Relaxed point defects in P4S5 (P21)

Each is one defect in a periodic cell, named by the atoms that it adds and removes. Nearby atoms may have rearranged, and its site needn't be the most stable one. Unless it was free, the lattice is the bulk crystal's, which may come from another functional.

One interstitial Ag atom (AgP24S30, atomic moments summing to 0.5 μB), loosely relaxed in r2SCAN+rVV10:
55
Lattice="8.801 0 -6.1547 0 10.8898 0 10.2583 0 6.2385" pbc="T T T"
S 9.681 10.533 -4.367
S 10.164 7.006 -4.148
S 6.856 9.053 -3.642
P 7.796 0.048 -3.428
P 7.063 5.448 -2.809
P 13.732 5.506 -2.757
S 7.936 3.529 -2.639
S 14.623 3.595 -2.516
S 4.763 1.501 -1.922
S 11.16 1.579 -1.922
S 11.834 5.196 -1.846
S 5.254 5.141 -1.728
S 8.126 6.61 -1.39
S 1.884 6.617 -1.186
S 14.679 6.654 -1.241
S 3.695 9.369 -0.775
S 16.415 9.44 -0.797
P 7.528 2.846 -0.677
P 14.113 2.899 -0.579
S 10.009 9.536 -0.621
P 4.86 0.191 -0.495
P 17.649 0.207 -0.471
P 11.269 0.331 -0.453
P 1.384 2.89 -0.512
P 5.981 4.287 0.023
P 12.367 4.425 0.014
P 0.247 9.702 0.01
P 6.602 9.764 -0.018
P 12.985 9.833 0.008
P 18.753 4.28 0.152
P 7.757 5.622 0.421
P 14.126 5.684 0.537
P 1.368 5.662 0.619
P 4.996 8.305 0.613
S 9.02 4.007 0.655
P 17.593 8.329 0.658
S 15.325 3.985 0.84
P 11.301 8.52 0.756
S 2.584 3.978 0.935
S 4.386 1.157 1.307
S 17.145 1.221 1.294
S 10.899 1.365 1.331
Ag 10.727 6.162 1.307
S 7.273 10.604 1.742
S 13.73 10.679 1.732
S 7.988 6.963 1.847
S 14.128 7.008 1.966
S 4.568 8.989 2.576
S 10.989 9.228 2.719
P 5.419 0.029 2.772
P 11.925 0.237 2.806
P 11.169 5.445 3.607
S 12.112 3.578 3.763
S 8.878 1.505 4.246
S 9.292 5.091 4.529

One interstitial Ag atom (AgP24S30, charge +3), loosely relaxed in r2SCAN+rVV10:
55
Lattice="8.801 0 -6.1547 0 10.8898 0 10.2583 0 6.2385" pbc="T T T"
P 8.62 4.339 -5.971
P 9.005 10.05 -5.53
S 10.367 7.111 -4.169
S 8.924 0.147 -3.693
P 6.818 0.01 -3.585
S 6.319 8.918 -3.617
P 13.731 5.506 -2.902
P 7.403 5.385 -2.802
S 8.481 3.579 -2.491
S 5.859 1.142 -2.101
S 11.414 1.53 -1.929
S 11.861 5.203 -1.897
S 5.546 4.916 -1.839
S 8.283 6.668 -1.359
S 14.727 6.687 -1.439
S 1.98 6.647 -1.235
S 3.936 9.308 -0.985
S 16.776 9.219 -0.865
S 10.078 9.504 -0.772
P 14.171 2.891 -0.724
P 11.342 0.279 -0.45
P 8.057 2.957 -0.516
P 5.356 10.706 -0.505
P 17.601 0.21 -0.446
P 1.479 2.893 -0.37
P 12.543 4.371 -0.146
P 6.227 4.248 -0.009
P 12.99 9.748 0.204
P 14.259 5.695 0.337
P 6.812 9.216 0.343
P 7.808 5.741 0.449
S 15.479 4.031 0.606
P 1.518 5.74 0.614
P 11.189 8.489 0.746
S 4.694 1.244 0.844
P 4.797 8.232 0.751
P 17.722 8.355 0.849
S 2.747 4.064 0.924
S 9.127 4.201 0.931
S 16.365 1.078 1.05
S 10.782 1.339 1.274
Ag 11.158 6.108 1.356
S 14.182 6.924 1.843
S 7.785 7.106 1.864
S 7.247 10.397 2.007
S 13.482 10.595 2.02
S 4.205 9.268 2.503
P 5.331 0.168 2.635
S 10.647 9.19 2.66
P 11.585 0.19 2.867
S 5.76 3.566 3.459
P 11.266 5.349 3.671
S 12.168 3.47 3.861
S 8.891 1.501 4.292
S 9.388 5.064 4.612

One interstitial B atom (BP24S30, charge +3), loosely relaxed in r2SCAN+rVV10:
55
Lattice="8.801 0 -6.1547 0 10.8898 0 10.2583 0 6.2385" pbc="T T T"
S 9.747 10.676 -4.503
S 10.335 6.993 -4.344
S 7.079 9.042 -3.578
P 7.911 0.096 -3.449
P 13.715 5.479 -2.71
P 7.456 5.592 -2.547
S 8.074 3.535 -2.419
S 11.769 4.843 -2.17
S 11.3 1.585 -1.944
S 5.286 1.961 -1.62
S 5.651 5.564 -1.455
S 8.75 6.455 -1.079
S 14.236 6.601 -0.948
S 9.925 9.592 -0.858
P 1.312 2.964 -0.815
S 3.637 9.948 -0.803
P 7.175 2.685 -0.722
P 14.176 2.713 -0.74
S 16.366 9.394 -0.667
P 11.275 0.239 -0.505
P 17.552 0.228 -0.463
P 12.123 3.669 -0.486
P 5.095 0.402 -0.266
P 12.891 9.653 -0.123
P 0.241 9.808 -0.083
P 18.761 4.338 0.015
P 6.601 9.697 -0.01
P 6.218 4.492 0.248
P 1.408 5.68 0.4
S 2.628 3.976 0.54
P 13.529 5.242 0.455
P 11.109 8.375 0.486
P 4.687 8.542 0.521
P 8.199 5.48 0.679
P 17.709 8.347 0.686
S 14.956 3.851 0.965
S 10.926 1.207 1.314
S 17.104 1.214 1.338
S 4.808 1.382 1.519
S 9.378 4.075 1.602
S 13.674 10.33 1.663
S 7.377 10.269 1.809
S 13.176 6.539 2.077
S 8.435 6.838 2.204
S 10.768 9.047 2.483
S 4.377 9.129 2.523
P 11.876 10.834 2.714
B 9.606 5.48 2.924
P 5.61 10.817 2.887
P 11.607 5.656 3.257
S 12.169 3.664 3.458
S 5.996 3.673 3.64
S 8.678 1.51 4.236
S 8.871 5.248 4.666
S 12.1 6.84 4.911

One interstitial B atom (BP24S30, charge +1), loosely relaxed in r2SCAN+rVV10:
55
Lattice="8.801 0 -6.1547 0 10.8898 0 10.2583 0 6.2385" pbc="T T T"
S 9.698 10.623 -4.32
S 10.164 7.11 -4.154
S 6.92 9.083 -3.593
P 7.794 0.103 -3.437
P 6.431 5.112 -3.332
S 7.512 3.382 -2.683
P 14.33 5.52 -2.469
S 14.833 3.481 -2.193
S 12.329 5.615 -1.803
S 4.739 1.715 -1.745
S 11.934 2.067 -1.731
S 5.247 5.587 -1.597
S 8.961 5.773 -1.221
S 1.982 6.682 -1.155
P 6.636 2.557 -0.971
S 15.3 6.44 -0.841
S 16.465 9.408 -0.745
S 3.615 9.55 -0.724
P 11.117 0.5 -0.584
P 13.609 2.796 -0.598
S 9.759 8.775 -0.619
P 17.69 0.19 -0.486
P 1.16 2.972 -0.471
P 4.875 0.227 -0.322
P 12.755 9.878 -0.296
B 8.946 7.223 -0.161
P 6.622 9.783 -0.123
P 5.861 4.406 -0.001
P 18.613 4.526 0.021
P 12.502 4.635 0.038
P 0.31 9.737 0.055
P 7.942 4.978 0.461
P 1.312 5.766 0.603
P 11.451 8.292 0.646
P 4.957 8.369 0.57
P 17.684 8.345 0.716
P 14.309 5.688 0.865
S 2.351 4.002 1.031
S 17.146 1.225 1.251
S 10.98 1.347 1.355
S 8.689 3.474 1.394
S 8.015 6.903 1.378
S 13.745 10.568 1.403
S 4.571 1.226 1.466
S 7.438 10.507 1.629
S 15.247 4.01 1.717
S 14.186 7.15 2.133
P 12.087 0.103 2.636
S 4.692 8.989 2.568
S 11.101 9.12 2.591
P 5.687 10.856 2.806
P 11.377 5.537 3.518
S 12.104 3.586 3.857
S 8.917 1.432 4.187
S 9.412 5.332 4.326

One interstitial B atom (BP24S30, charge -1), loosely relaxed in r2SCAN+rVV10:
55
Lattice="8.801 0 -6.1547 0 10.8898 0 10.2583 0 6.2385" pbc="T T T"
S 9.672 10.614 -4.206
S 10.186 7.014 -4.135
S 6.897 9.028 -3.594
P 7.735 0.059 -3.354
P 6.462 5.315 -3.245
S 7.596 3.605 -2.684
P 13.929 5.649 -2.499
S 14.714 3.685 -2.337
S 4.676 1.99 -1.848
S 12.115 1.957 -1.711
S 12.03 5.47 -1.581
S 5.145 5.551 -1.562
S 8.478 6.333 -1.179
S 1.817 6.725 -1.184
P 6.611 2.651 -1.07
S 14.973 6.629 -0.945
S 3.742 9.696 -0.901
S 16.536 9.434 -0.78
P 11.167 0.446 -0.597
P 13.789 2.781 -0.646
P 1.297 2.945 -0.552
P 5.113 0.378 -0.54
P 17.72 0.228 -0.437
S 9.689 8.947 -0.225
P 6.899 9.137 -0.214
P 12.727 9.764 -0.239
P 5.875 4.42 0.035
P 18.686 4.366 0.09
B 8.254 7.74 0.111
P 0.352 9.783 0.125
P 12.558 4.475 0.178
P 4.9 8.327 0.336
P 7.949 5.159 0.44
P 1.327 5.72 0.583
P 17.711 8.365 0.702
P 14.29 5.726 0.848
P 11.383 8.257 0.807
S 2.499 4.022 0.904
S 8.913 3.561 0.963
S 4.524 1.203 1.333
S 17.124 1.199 1.324
S 10.93 1.265 1.34
S 13.762 10.573 1.388
S 7.453 10.354 1.486
S 15.432 4.159 1.609
S 8.047 6.758 1.76
S 14.134 7.145 2.164
S 4.662 8.932 2.341
P 5.702 10.779 2.552
P 12.136 0.14 2.65
S 11.22 9.136 2.77
P 11.163 5.574 3.52
S 12.047 3.675 3.753
S 8.932 1.511 4.27
S 9.281 5.193 4.46

One interstitial B atom (BP24S30, atomic moments summing to 0.6 μB), loosely relaxed in r2SCAN+rVV10:
55
Lattice="8.801 0 -6.1547 0 10.8898 0 10.2583 0 6.2385" pbc="T T T"
S 7.207 1.501 -4.888
S 10.067 10.812 -4.625
S 10.222 7.018 -4.176
P 8.31 0.361 -3.481
S 7.356 9.375 -3.545
P 13.476 5.421 -2.644
P 6.625 5.532 -2.573
S 14.451 3.565 -2.41
S 7.939 3.8 -2.348
S 11.495 1.438 -2.019
S 5.57 1.446 -1.778
S 11.639 5.054 -1.598
S 5.01 4.885 -1.392
S 1.881 6.726 -1.296
S 7.56 7.035 -1.344
S 14.467 6.674 -1.232
S 10.522 9.16 -1.135
S 4.179 9.378 -1.046
P 7.328 2.605 -0.704
P 11.418 0.095 -0.627
P 1.136 3.006 -0.637
S 16.51 9.648 -0.556
P 17.728 0.452 -0.443
P 14.039 2.913 -0.429
P 5.507 10.838 -0.395
P 0.43 9.977 -0.157
P 18.644 4.53 0.089
P 7.409 9.76 0.079
P 12.366 4.316 0.184
B 6.711 7.888 0.207
P 13.153 9.821 0.163
P 5.981 4.078 0.293
P 4.748 7.857 0.371
P 1.365 5.765 0.506
P 11.597 8.229 0.513
P 7.809 5.298 0.593
P 14.078 5.721 0.598
P 17.888 8.592 0.738
S 2.471 4.001 0.771
S 15.309 4.059 0.902
S 10.506 0.989 1.051
S 4.799 0.909 1.309
S 8.974 3.9 1.358
S 7.468 6.979 1.751
S 14.202 7.054 2.009
S 13.423 10.717 2.003
S 7.489 10.273 2.116
S 4.422 8.67 2.321
S 10.766 8.858 2.367
P 11.389 10.86 2.673
P 5.487 10.429 2.794
P 11.082 5.627 3.464
S 11.863 3.662 3.65
S 8.667 1.735 4.283
S 9.212 5.38 4.481

One interstitial B atom (BP24S30, charge +2, atomic moments summing to 0.5 μB), loosely relaxed in r2SCAN+rVV10:
55
Lattice="8.801 0 -6.1547 0 10.8898 0 10.2583 0 6.2385" pbc="T T T"
S 7.013 1.276 -4.881
S 9.834 10.589 -4.523
S 10.156 6.907 -4.284
S 7.078 9.081 -3.611
P 8.025 0.072 -3.444
P 7.322 5.391 -2.748
P 13.97 5.663 -2.711
S 7.994 3.366 -2.419
S 12.139 4.85 -2.048
S 11.421 1.465 -1.904
S 5.455 5.401 -1.776
S 5.126 1.726 -1.726
S 8.548 6.364 -1.26
S 1.921 6.711 -1.287
S 14.62 6.706 -0.998
S 10.142 9.353 -0.911
P 6.944 2.591 -0.779
S 3.749 9.637 -0.752
S 16.381 9.513 -0.67
P 11.324 0.139 -0.492
P 17.622 0.285 -0.452
P 5.059 0.254 -0.266
P 18.553 4.377 -0.154
P 14.06 2.648 -0.147
P 12.43 4.139 -0.097
P 0.277 9.789 -0.113
P 5.921 4.418 0.014
P 6.705 9.712 0.106
P 12.988 9.668 0.124
P 7.876 5.421 0.442
P 1.263 5.655 0.405
P 11.289 8.238 0.563
P 17.688 8.387 0.647
S 2.349 3.894 0.653
P 14.013 5.548 0.659
P 4.9 8.401 0.659
S 15.202 3.9 1.159
S 10.681 1.083 1.267
S 9.035 4.054 1.444
S 4.64 1.297 1.466
S 7.371 10.432 1.912
S 7.734 6.716 2.003
S 13.487 10.448 1.968
S 13.875 6.862 2.102
S 10.68 8.895 2.495
S 4.481 9.059 2.616
P 11.549 10.808 2.796
B 8.072 4.966 2.878
P 5.532 10.879 2.924
P 11.333 5.725 3.276
S 6.534 4.016 3.396
S 11.907 3.702 3.461
S 8.675 1.584 4.256
S 9.319 5.578 4.305
P 11.373 2.938 5.376

One interstitial C atom (CP24S30, charge +2), loosely relaxed in r2SCAN+rVV10:
55
Lattice="8.801 0 -6.1547 0 10.8898 0 10.2583 0 6.2385" pbc="T T T"
P 8.954 9.787 -6.012
S 10.389 6.983 -4.34
S 9.512 10.596 -4.214
S 6.751 8.988 -3.577
P 7.593 0.034 -3.324
P 7.283 5.446 -2.881
P 13.76 5.388 -2.826
S 8.024 3.47 -2.714
S 11.883 4.827 -1.957
S 11.398 0.784 -1.824
S 4.704 1.704 -1.796
S 5.494 5.301 -1.726
S 8.508 6.546 -1.5
S 14.526 6.629 -1.283
P 7.622 2.803 -0.752
P 14.35 2.796 -0.672
S 16.336 9.442 -0.742
S 3.667 9.533 -0.628
P 17.531 0.24 -0.377
P 4.841 0.365 -0.385
P 12.531 4.059 -0.161
P 11.385 10.704 -0.161
P 6.183 4.402 0.002
S 9.878 9.16 -0.028
P 6.601 9.927 -0.049
S 2.74 4.169 0.218
P 8.126 5.486 0.226
P 1.425 5.791 0.315
S 9.165 3.752 0.534
P 14.08 5.549 0.454
P 5.029 8.439 0.636
P 12.92 9.168 0.588
P 17.524 8.347 0.708
S 15.41 3.99 0.807
S 11.089 1.223 1.367
S 16.923 1.176 1.391
S 4.458 1.305 1.438
P 10.991 8.386 1.567
S 7.354 10.69 1.713
S 8.516 6.85 1.82
S 13.988 6.786 1.97
C 10.25 6.841 2.073
S 13.72 10.298 2.106
S 4.689 9.058 2.627
P 5.543 0.098 2.825
P 11.988 0.313 3.024
S 11.788 4.067 3.168
S 10.778 9.494 3.299
P 10.787 5.895 3.459
S 6.029 3.58 3.567
S 8.804 1.554 4.345
S 9.05 5.331 4.511
S 11.929 6.993 4.8
P 11.658 3.155 5.114
P 10.008 4.375 6.083

One interstitial C atom (CP24S30, charge +4), loosely relaxed in r2SCAN+rVV10:
55
Lattice="8.801 0 -6.1547 0 10.8898 0 10.2583 0 6.2385" pbc="T T T"
P 9.01 9.779 -5.923
S 10.251 6.897 -4.393
S 9.306 10.419 -3.989
S 6.633 8.663 -3.77
S 12.699 8.907 -3.498
P 12.849 0.06 -3.412
P 7.319 10.605 -3.26
P 7.399 5.437 -2.937
P 13.749 5.57 -2.902
S 8.169 3.477 -2.718
S 11.587 0.903 -1.985
S 11.888 5.008 -2.024
S 5.6 5.268 -1.786
S 4.876 1.655 -1.696
S 8.553 6.62 -1.551
S 14.594 6.767 -1.332
P 14.404 2.913 -0.877
S 16.445 9.41 -0.859
P 7.802 2.86 -0.734
S 4.481 9.22 -0.742
P 17.552 0.215 -0.302
P 4.847 0.359 -0.273
P 12.572 4.147 -0.285
P 12.011 10.607 -0.25
S 10.32 9.215 -0.201
P 6.293 4.423 -0.037
S 2.822 4.248 0.075
P 8.192 5.578 0.18
P 1.407 5.771 0.203
P 14.172 5.546 0.288
S 9.288 3.88 0.536
P 17.619 8.228 0.523
S 15.496 4.027 0.666
P 13.322 8.538 1.034
S 3.322 1.007 1.07
S 11.548 1.251 1.095
P 5.357 8.59 1.082
P 6.552 10.543 1.063
S 16.791 1.008 1.477
P 11.082 8.365 1.562
S 8.553 6.961 1.756
S 13.996 6.689 2.007
C 10.274 6.864 2.008
S 13.859 10.041 2.401
P 12.096 0.272 2.908
S 6.101 0.506 2.894
S 11.869 4.109 3.037
S 10.653 9.658 3.129
S 6.028 3.763 3.385
P 10.797 5.892 3.382
S 9.079 5.239 4.383
S 8.843 1.597 4.477
S 11.88 7.045 4.721
P 11.789 3.174 4.964
P 10.069 4.283 5.943

One interstitial C atom (CP24S30), relaxed in r2SCAN+rVV10:
55
Lattice="8.801 0 -6.1547 0 10.8898 0 10.2583 0 6.2385" pbc="T T T"
S 7.043 1.248 -4.836
S 10.085 6.996 -4.296
S 9.728 10.398 -4.277
S 6.844 9.09 -3.453
S 13.096 9.232 -3.479
P 7.897 0.034 -3.318
P 7.376 5.537 -2.453
S 8.511 3.751 -2.412
S 12.624 5.567 -2.428
S 4.991 1.481 -1.954
S 5.447 4.81 -1.956
S 11.065 1.558 -1.941
S 2.085 6.554 -1.301
S 3.388 9.539 -1.117
S 15.47 6.422 -1.019
P 7.865 2.609 -0.734
P 4.597 0.094 -0.58
P 13.874 2.882 -0.649
P 12.483 4.699 -0.558
S 7.868 6.551 -0.628
S 9.933 9.517 -0.635
S 16.358 9.514 -0.597
P 11.206 0.287 -0.475
P 1.357 2.826 -0.507
P 17.738 0.167 -0.343
P 5.869 3.576 -0.324
P 18.734 4.319 -0.087
P 12.925 9.795 -0.046
P 0.235 9.549 0.127
P 6.416 9.902 0.08
P 1.366 5.657 0.461
P 14.24 5.656 0.51
P 7.203 5.069 0.708
P 11.265 8.428 0.676
P 17.498 8.338 0.846
S 2.507 3.977 0.937
S 8.655 3.633 1.04
S 14.906 3.734 1.024
P 5.326 8.268 1.101
S 4.019 1.207 1.182
S 10.916 1.308 1.317
S 13.711 10.591 1.68
S 7 0.081 1.787
S 14.196 6.976 1.91
C 6.775 5.946 2.144
S 7.109 7.661 2.172
S 10.964 9.125 2.648
P 5.102 0.313 2.73
P 11.927 0.124 2.801
P 11.533 5.321 3.421
P 5.959 5.324 3.506
S 6.242 3.296 3.74
S 12.317 3.401 3.807
S 9.558 5.068 4.177
S 9.034 1.406 4.32

One interstitial C atom (CP24S30, charge -2), loosely relaxed in r2SCAN+rVV10:
55
Lattice="8.801 0 -6.1547 0 10.8898 0 10.2583 0 6.2385" pbc="T T T"
P 8.001 8.339 -5.108
S 9.445 0.318 -4.45
C 9.6 6.068 -4.065
S 9.838 7.791 -4.099
P 7.542 0.407 -3.484
S 6.93 9.263 -3.517
P 8.077 5.667 -3.129
P 13.72 5.469 -2.752
S 8.406 3.571 -2.679
S 14.727 3.619 -2.533
S 4.685 1.474 -1.875
S 11.475 1.455 -1.794
S 11.853 5.001 -1.813
S 5.257 5.295 -1.678
S 8.618 6.728 -1.282
S 14.597 6.675 -1.256
S 16.154 9.514 -1.064
P 1.547 2.68 -0.822
S 1.687 6.594 -0.844
P 7.755 2.987 -0.747
S 10.05 9.488 -0.674
P 17.297 0.136 -0.555
P 14.302 2.932 -0.564
S 3.662 9.358 -0.61
P 4.858 0.18 -0.443
P 11.383 0.169 -0.348
P 6.12 4.466 -0.106
P 12.518 4.218 -0.019
P 6.625 9.759 -0.031
P 0.131 10.06 0.03
P 12.952 9.57 0.208
P 7.918 5.676 0.386
P 14.107 5.688 0.534
S 9.044 3.921 0.699
P 1.138 5.221 0.658
P 5.044 8.318 0.717
S 2.559 3.709 0.815
P 11.169 8.3 0.767
S 15.419 4.106 0.889
S 16.646 1.214 1.209
S 4.501 1.168 1.358
S 10.894 1.198 1.414
S 7.392 10.618 1.673
S 7.98 6.978 1.85
S 14.007 6.988 1.962
S 13.609 10.4 1.982
S 4.723 9.044 2.681
S 10.728 9.029 2.72
P 5.611 0.079 2.819
P 11.749 10.87 2.921
S 12.281 3.717 3.63
P 11.241 5.559 3.666
S 8.817 1.544 4.245
S 9.351 4.911 4.384
P 9.941 3.779 6.027

One interstitial C atom (CP24S30, charge -1, atomic moments summing to 0.5 μB), loosely relaxed in r2SCAN+rVV10:
55
Lattice="8.801 0 -6.1547 0 10.8898 0 10.2583 0 6.2385" pbc="T T T"
P 8.05 7.954 -5.317
C 9.536 7.049 -4.776
S 9.769 10.738 -4.603
S 10.747 7.372 -3.67
S 7.311 8.842 -3.524
P 7.99 10.862 -3.459
P 7.192 5.546 -2.716
S 8.01 3.604 -2.602
P 13.686 5.447 -2.629
S 14.62 3.55 -2.427
S 4.754 1.545 -1.88
S 11.32 1.542 -1.836
S 11.815 5.058 -1.654
S 5.34 5.232 -1.675
S 8.261 6.648 -1.252
S 14.656 6.606 -1.152
S 16.098 9.603 -1.038
S 10.013 9.522 -0.723
P 7.616 2.889 -0.641
P 1.53 2.964 -0.589
S 3.668 9.471 -0.57
P 17.441 0.02 -0.464
P 14.185 2.835 -0.476
P 11.311 0.232 -0.407
P 4.881 0.286 -0.41
P 0.218 9.719 -0.112
P 6.622 9.845 0.006
P 12.486 4.214 0.103
P 6.029 4.35 0.054
P 12.94 9.667 0.077
P 1.011 5.723 0.272
P 7.79 5.648 0.524
P 14.14 5.617 0.626
S 8.954 3.914 0.723
P 11.191 8.357 0.674
P 5.021 8.438 0.777
S 15.384 3.962 0.948
S 2.445 4.377 0.89
S 16.993 0.962 1.432
S 10.888 1.236 1.386
S 4.535 1.296 1.377
S 7.427 10.702 1.697
S 13.639 10.446 1.855
S 7.895 6.94 1.964
S 14.092 6.928 2.047
S 10.769 9.06 2.628
S 4.734 9.179 2.737
P 11.799 0.008 2.856
P 5.656 0.193 2.853
P 11.16 5.334 3.276
S 12.289 3.587 3.683
S 9.281 4.794 4.116
S 9.017 1.538 4.457
S 11.863 6.681 4.751
P 9.859 4.057 5.965

One interstitial C atom (CP24S30, charge +1, atomic moments summing to 0.6 μB), loosely relaxed in r2SCAN+rVV10:
55
Lattice="8.801 0 -6.1547 0 10.8898 0 10.2583 0 6.2385" pbc="T T T"
S 7.001 1.261 -4.819
S 9.83 10.568 -4.432
S 10.242 6.997 -4.251
S 7.034 9.066 -3.604
P 7.995 0.047 -3.389
S 13.23 8.983 -3.446
P 7.306 5.291 -2.898
P 13.628 5.37 -2.724
S 14.474 3.455 -2.469
S 8.238 3.447 -2.413
S 5.378 5.041 -2.01
S 11.227 1.46 -1.881
S 5.065 1.432 -1.842
S 11.756 5.11 -1.722
S 8.208 6.625 -1.491
S 14.665 6.547 -1.3
S 2.154 6.552 -1.258
S 10.245 9.236 -0.852
S 3.906 9.372 -0.735
S 16.436 9.53 -0.689
P 1.26 2.862 -0.57
P 11.29 0.127 -0.476
P 13.999 2.826 -0.491
P 7.62 2.944 -0.459
P 5.124 0.153 -0.382
P 17.672 0.305 -0.395
P 5.877 4.371 -0.127
P 0.313 9.794 -0.05
P 18.733 4.417 -0.038
P 12.399 4.328 0.075
P 13.057 9.762 0.096
P 7.078 9.999 0.133
P 7.573 5.747 0.26
P 14.169 5.645 0.526
P 1.433 5.653 0.502
P 11.487 8.227 0.614
C 6.42 8.406 0.608
P 17.701 8.397 0.655
P 4.672 8.067 0.763
S 2.476 3.889 0.921
S 15.299 3.919 0.855
S 8.755 4.234 0.984
S 10.634 1.04 1.303
S 4.511 1.123 1.354
S 7.49 7.38 1.571
S 14.314 7.015 1.895
S 13.574 10.606 1.906
S 7.386 10.749 2.082
S 10.897 8.864 2.555
P 11.645 10.832 2.814
P 5.397 10.858 2.895
P 11.459 5.444 3.45
S 12.166 3.47 3.737
S 9.495 5.272 4.288
S 8.763 1.668 4.378

One interstitial C atom (CP24S30, charge +3, atomic moments summing to 0.5 μB), loosely relaxed in r2SCAN+rVV10:
55
Lattice="8.801 0 -6.1547 0 10.8898 0 10.2583 0 6.2385" pbc="T T T"
S 9.78 10.509 -4.446
S 10.188 6.88 -4.217
S 6.992 9.012 -3.715
P 7.926 0.006 -3.457
P 7.315 5.499 -2.894
P 13.403 5.429 -2.758
S 8.144 3.585 -2.511
S 14.441 3.601 -2.511
S 4.588 1.467 -1.99
S 5.364 5.238 -2.037
S 11.09 1.393 -1.707
S 11.58 5.019 -1.722
S 8.208 6.726 -1.373
S 3.632 9.428 -1.366
S 14.377 6.698 -1.318
S 2.03 6.507 -1.245
S 16.476 9.447 -0.819
P 1.2 2.809 -0.644
P 7.516 3.011 -0.583
P 4.773 0.063 -0.548
P 17.659 0.25 -0.495
P 14.069 2.945 -0.535
P 11.23 0.235 -0.191
P 5.802 4.479 -0.175
P 0.314 9.762 -0.094
P 6.687 9.902 -0.083
P 18.653 4.321 -0.046
P 12.294 4.265 0.059
P 13.146 9.924 0.084
P 7.542 5.757 0.319
S 9.875 9.481 0.266
P 13.982 5.669 0.429
P 1.345 5.569 0.511
P 17.72 8.323 0.566
P 5.634 8.109 0.802
S 2.418 3.811 0.856
S 8.665 4.133 0.93
S 15.278 4.135 0.874
P 12.253 8.056 0.977
S 4.186 1.038 1.197
S 17.272 1.234 1.31
S 14.155 10.825 1.658
S 7.208 10.882 1.69
S 10.684 0.867 1.777
S 7.427 7.248 1.766
S 14.06 7.2 1.854
C 10.377 10.037 1.864
S 4.65 8.91 2.459
P 5.357 0.059 2.682
S 11.427 8.975 2.796
P 13.043 0.034 3.497
P 11.309 5.44 3.461
S 12.065 3.483 3.666
S 8.709 1.589 4.252
S 9.362 5.211 4.306

One interstitial Co atom (CoP24S30, charge +3), loosely relaxed in r2SCAN+rVV10:
55
Lattice="8.801 0 -6.1547 0 10.8898 0 10.2583 0 6.2385" pbc="T T T"
S 7.144 1.366 -4.904
S 10.401 7.002 -4.617
S 9.928 10.569 -4.588
S 7.157 9.196 -3.556
P 8.164 0.154 -3.476
P 6.889 5.267 -2.823
P 13.86 5.626 -2.56
S 7.891 3.371 -2.533
S 13.866 3.553 -2.123
S 11.403 0.869 -1.967
S 11.946 6.126 -1.751
S 5.223 1.636 -1.689
S 8.104 6.506 -1.602
S 5.213 5.097 -1.545
S 15.158 6.59 -1.158
P 7.072 2.481 -0.829
S 3.804 9.552 -0.752
S 16.327 9.587 -0.574
P 17.649 0.305 -0.445
S 10.056 8.958 -0.441
P 11.298 10.696 -0.369
P 5.127 0.159 -0.241
P 13.201 3.278 -0.128
P 0.272 9.765 -0.124
P 12.307 5.388 0.135
P 6.771 9.627 0.109
P 6.098 4.26 0.156
P 8.047 5.405 0.167
P 1.415 5.655 0.175
S 2.556 3.91 0.416
P 12.966 9.392 0.408
S 9.623 4.142 0.476
P 4.978 8.306 0.637
P 14.378 6.008 0.69
P 17.652 8.443 0.704
S 14.827 4.002 1.092
S 10.626 1.015 1.207
Co 10.554 6.036 1.25
P 11.179 8.205 1.198
S 4.699 1.168 1.506
S 8.439 6.817 1.593
S 7.441 10.33 1.925
S 13.498 10.533 2.039
S 14.676 7.276 2.107
S 4.569 8.922 2.609
P 11.577 0.154 2.868
S 10.707 9.106 3.005
P 5.612 10.743 2.951
P 11.064 5.371 3.239
S 11.9 3.451 3.346
S 8.738 1.568 4.231
S 9.205 5.177 4.238
S 12.186 6.554 4.537
P 11.452 2.861 5.351
P 9.883 4.365 6.003

One interstitial Co atom (CoP24S30, charge +1), loosely relaxed in r2SCAN+rVV10:
55
Lattice="8.801 0 -6.1547 0 10.8898 0 10.2583 0 6.2385" pbc="T T T"
S 10.324 7.092 -4.552
S 9.859 10.599 -4.595
S 7.147 9.118 -3.565
P 8.077 0.111 -3.49
P 7.19 5.342 -2.845
S 7.939 3.325 -2.66
P 13.906 5.56 -2.666
S 13.861 3.505 -2.146
S 11.293 0.997 -1.959
S 11.989 6.091 -1.936
S 5.308 1.671 -1.662
S 5.475 5.259 -1.612
S 8.562 6.362 -1.617
S 15.166 6.523 -1.231
P 7.212 2.54 -0.871
P 1.315 2.863 -0.718
S 3.739 9.701 -0.742
S 9.943 9.07 -0.55
S 16.303 9.503 -0.583
P 17.587 0.257 -0.462
P 11.192 10.757 -0.394
P 5.161 0.214 -0.214
P 13.077 3.327 -0.182
P 0.241 9.758 -0.139
P 18.777 4.36 -0.027
P 12.183 5.45 0.011
P 6.274 4.34 0.089
P 8.269 5.4 0.234
P 6.679 9.535 0.172
P 1.472 5.681 0.272
P 12.845 9.399 0.294
S 2.634 3.967 0.626
P 14.277 6.02 0.592
S 9.621 3.996 0.696
P 4.779 8.363 0.669
P 17.664 8.386 0.684
P 11.068 8.127 1.026
S 14.682 4.029 1.072
S 10.594 1.03 1.247
S 17.273 1.288 1.327
Co 10.598 6.039 1.262
S 4.771 1.25 1.529
S 8.364 6.79 1.674
S 14.631 7.288 2.001
S 7.365 10.21 1.993
S 13.435 10.475 1.955
S 4.391 9.02 2.633
P 11.535 0.059 2.853
S 10.652 9.03 2.885
P 5.552 10.762 2.984
P 11.127 5.399 3.266
S 11.981 3.458 3.536
S 8.673 1.53 4.235
S 9.307 5.133 4.353
S 12.238 6.542 4.666
